Relaxed structures: Cmcm CrB(021) on P63/mmc BaNiO3(10-10)

4 cells of CrB(021) on 2 of BaNiO3(10-10), with [100] along [1-210]; the film is strained by −1.9% and −3.3% in the plane and +1.3% along its normal. The learned potential PET-MAD placed the film on the substrate, for up to three pairs of terminations. DFT then relaxed up to 6 Å on each side of the interface, with the rest of the substrate held and the rest of the film rigid, and the same atoms of each slab alone.

The interface (40 B, 20 Ba, 40 Cr, 20 Ni and 60 O atoms), relaxed in r2SCAN+rVV10:
180
Lattice="0 5.6156 0 -9.5271 0 0 0 0 50.4" pbc="T T F"
O -5.953 0.001 7.527
O -1.189 0.001 7.527
Ba -5.957 2.812 7.535
Ba -1.194 2.812 7.535
O -8.333 1.274 8.256
O -3.569 1.274 8.256
O -8.333 4.341 8.257
O -3.57 4.341 8.257
Ni -9.518 0.002 8.938
Ni -7.149 0.001 8.939
Ni -4.755 0.002 8.938
Ni -2.386 0.001 8.939
O -5.951 1.259 9.669
O -1.187 1.259 9.669
O -5.951 4.358 9.669
O -1.188 4.358 9.669
O -8.332 0.002 10.406
O -3.568 0.002 10.406
Ba -8.339 2.808 10.646
Ba -3.576 2.808 10.646
Ba -5.954 0 12.242
Ba -1.191 0 12.242
O -5.954 2.808 12.421
O -1.191 2.808 12.421
O -8.336 1.559 13.142
O -3.573 1.559 13.142
O -8.336 4.057 13.142
O -3.573 4.057 13.142
Ni -7.145 2.808 13.863
Ni -4.763 2.808 13.863
Ni -2.382 2.808 13.863
Ni 0 2.808 13.863
O -5.954 1.559 14.584
O -1.191 1.559 14.584
O -5.954 4.057 14.584
O -1.191 4.057 14.584
O -8.336 2.808 15.306
O -3.573 2.808 15.306
Ba -8.336 0 15.484
Ba -3.573 0 15.484
Ba -5.954 2.808 17.106
Ba -1.191 2.808 17.106
O -5.954 0 17.285
O -1.191 0 17.285
O -8.336 1.249 18.006
O -3.573 1.249 18.006
O -8.336 4.367 18.006
O -3.573 4.367 18.006
Ni -7.145 0 18.727
Ni -4.763 0 18.727
Ni -2.382 0 18.727
Ni 0 0 18.727
O -5.954 1.249 19.448
O -1.191 1.249 19.448
O -5.954 4.367 19.448
O -1.191 4.367 19.448
O -8.336 0 20.169
O -3.573 0 20.169
Ba -8.336 2.808 20.348
Ba -3.573 2.808 20.348
Ba -5.954 0 21.969
Ba -1.191 0 21.969
O -5.954 2.808 22.148
O -1.191 2.808 22.148
O -8.336 1.559 22.869
O -3.573 1.559 22.869
O -8.336 4.057 22.869
O -3.573 4.057 22.869
Ni -7.145 2.808 23.59
Ni -4.763 2.808 23.59
Ni -2.382 2.808 23.59
Ni 0 2.808 23.59
O -5.954 1.559 24.311
O -1.191 1.559 24.311
O -5.954 4.057 24.311
O -1.191 4.057 24.311
O -8.336 2.808 25.032
O -3.573 2.808 25.032
Ba -8.368 5.578 25.067
Ba -3.517 0.079 25.403
Ba -5.826 2.828 26.808
Ba -1.159 2.882 26.773
O -8.421 3.91 27.431
O -0.437 0.536 27.615
O -5.366 5.432 27.705
O -3.515 1.69 27.826
Ni -8.328 5.588 27.964
O -2.523 4.751 28.09
O -7.329 1.369 28.307
Ni -4.024 0.202 28.868
Ni -1.42 0.223 29.121
Ni -6.343 0.169 29.227
Ba -8.036 3.133 29.778
Ba -3.06 3.01 29.868
O -5.124 4.83 30.179
O -0.6 1.493 30.344
O -2.843 0.309 30.434
O -0.706 4.317 30.461
O -5.49 2.05 30.686
O -7.241 0.188 31.027
Cr -5.511 0.145 31.957
Cr -0.681 1.526 32.057
Cr -0.733 4.421 32.123
Cr -2.81 0.196 32.22
Cr -5.486 2.9 32.16
Cr -7.585 1.455 32.512
Cr -7.551 4.506 32.498
Cr -2.789 2.99 32.599
B -8.883 2.988 33.034
B -4.183 4.428 33.007
B -8.997 0.176 33.141
B -4.149 1.524 33.074
B -1.088 0.201 33.689
B -5.793 1.561 33.685
B -0.979 2.981 33.681
B -5.793 4.432 33.667
Cr -7.193 0.188 34.535
Cr -2.404 1.605 34.495
Cr -7.17 2.993 34.508
Cr -2.412 4.388 34.493
Cr -4.493 0.182 34.667
Cr -9.262 1.593 34.694
Cr -4.515 3.009 34.678
Cr -9.267 4.391 34.691
B -1.091 0.187 35.483
B -5.847 1.588 35.482
B -1.088 2.993 35.486
B -5.854 4.402 35.476
B -2.751 0.188 36.069
B -7.504 1.599 36.078
B -2.743 2.994 36.065
B -7.508 4.39 36.077
Cr -8.865 0.188 36.854
Cr -4.104 1.589 36.858
Cr -8.871 2.994 36.87
Cr -4.107 4.396 36.857
Cr -6.207 0.185 37.052
Cr -1.443 1.589 37.052
Cr -6.207 2.993 37.052
Cr -1.443 4.397 37.052
B -2.792 0.187 37.848
B -7.556 1.591 37.848
B -2.792 2.995 37.848
B -7.556 4.399 37.848
B -4.445 0.189 38.412
B -9.208 1.593 38.412
B -4.445 2.997 38.412
B -9.208 4.4 38.412
Cr -1.026 0.188 39.193
Cr -5.79 1.592 39.193
Cr -1.026 2.996 39.193
Cr -5.79 4.399 39.193
Cr -7.899 0.188 39.384
Cr -3.136 1.592 39.384
Cr -7.899 2.996 39.384
Cr -3.136 4.4 39.384
B -4.485 0.187 40.208
B -9.249 1.591 40.208
B -4.485 2.995 40.208
B -9.249 4.399 40.208
B -6.118 0.188 40.755
B -1.355 1.592 40.755
B -6.118 2.996 40.755
B -1.355 4.4 40.755
Cr -2.717 0.187 41.497
Cr -7.48 1.591 41.497
Cr -2.717 2.995 41.497
Cr -7.48 4.399 41.497
Cr -0.075 0.186 41.749
Cr -4.838 1.589 41.749
Cr -0.075 2.993 41.749
Cr -4.838 4.397 41.749
B -6.265 0.186 42.509
B -1.502 1.59 42.509
B -6.265 2.994 42.509
B -1.502 4.397 42.509
B -7.926 0.185 42.858
B -3.162 1.589 42.858
B -7.926 2.993 42.858
B -3.162 4.397 42.858

The strained slab of Cmcm CrB(021) alone (40 B and 40 Cr atoms), relaxed in r2SCAN+rVV10:
80
Lattice="0 5.6156 0 -9.5271 0 0 0 0 24" pbc="T T F"
Cr -5.56 0.2 6.692
Cr -0.797 1.604 6.692
Cr -5.56 3.008 6.692
Cr -0.797 4.412 6.692
Cr -2.684 0.2 6.882
Cr -7.448 1.604 6.882
Cr -2.684 3.008 6.882
Cr -7.448 4.412 6.882
B -8.878 0.2 7.432
B -4.115 1.604 7.432
B -8.878 3.008 7.432
B -4.115 4.412 7.432
B -0.962 0.2 8.162
B -5.726 1.604 8.162
B -0.962 3.008 8.162
B -5.726 4.412 8.162
Cr -7.136 0.2 8.919
Cr -2.372 1.604 8.919
Cr -7.136 3.008 8.919
Cr -2.372 4.412 8.919
Cr -4.461 0.2 9.121
Cr -9.224 1.604 9.121
Cr -4.461 3.008 9.121
Cr -9.224 4.412 9.121
B -1.047 0.2 9.93
B -5.81 1.604 9.93
B -1.047 3.008 9.93
B -5.81 4.412 9.93
B -2.713 0.2 10.504
B -7.476 1.604 10.504
B -2.713 3.008 10.504
B -7.476 4.412 10.504
Cr -8.837 0.201 11.292
Cr -4.073 1.605 11.292
Cr -8.837 3.009 11.292
Cr -4.073 4.413 11.292
Cr -6.184 0.199 11.489
Cr -1.42 1.603 11.489
Cr -6.184 3.007 11.489
Cr -1.42 4.411 11.489
B -2.769 0.201 12.285
B -7.533 1.605 12.285
B -2.769 3.009 12.285
B -7.533 4.413 12.285
B -4.422 0.203 12.848
B -9.185 1.606 12.848
B -4.422 3.01 12.848
B -9.185 4.414 12.848
Cr -1.004 0.202 13.63
Cr -5.767 1.606 13.63
Cr -1.004 3.009 13.63
Cr -5.767 4.413 13.63
Cr -7.877 0.202 13.821
Cr -3.113 1.606 13.821
Cr -7.877 3.01 13.821
Cr -3.113 4.413 13.821
B -4.462 0.201 14.644
B -9.226 1.605 14.644
B -4.462 3.009 14.644
B -9.226 4.413 14.644
B -6.095 0.202 15.192
B -1.332 1.606 15.192
B -6.095 3.01 15.192
B -1.332 4.414 15.192
Cr -2.694 0.201 15.934
Cr -7.457 1.605 15.934
Cr -2.694 3.009 15.934
Cr -7.457 4.412 15.934
Cr -0.052 0.199 16.186
Cr -4.815 1.603 16.186
Cr -0.052 3.007 16.186
Cr -4.815 4.411 16.186
B -6.242 0.2 16.946
B -1.479 1.604 16.946
B -6.242 3.007 16.946
B -1.479 4.411 16.946
B -7.903 0.199 17.295
B -3.139 1.603 17.295
B -7.903 3.007 17.295
B -3.139 4.411 17.295
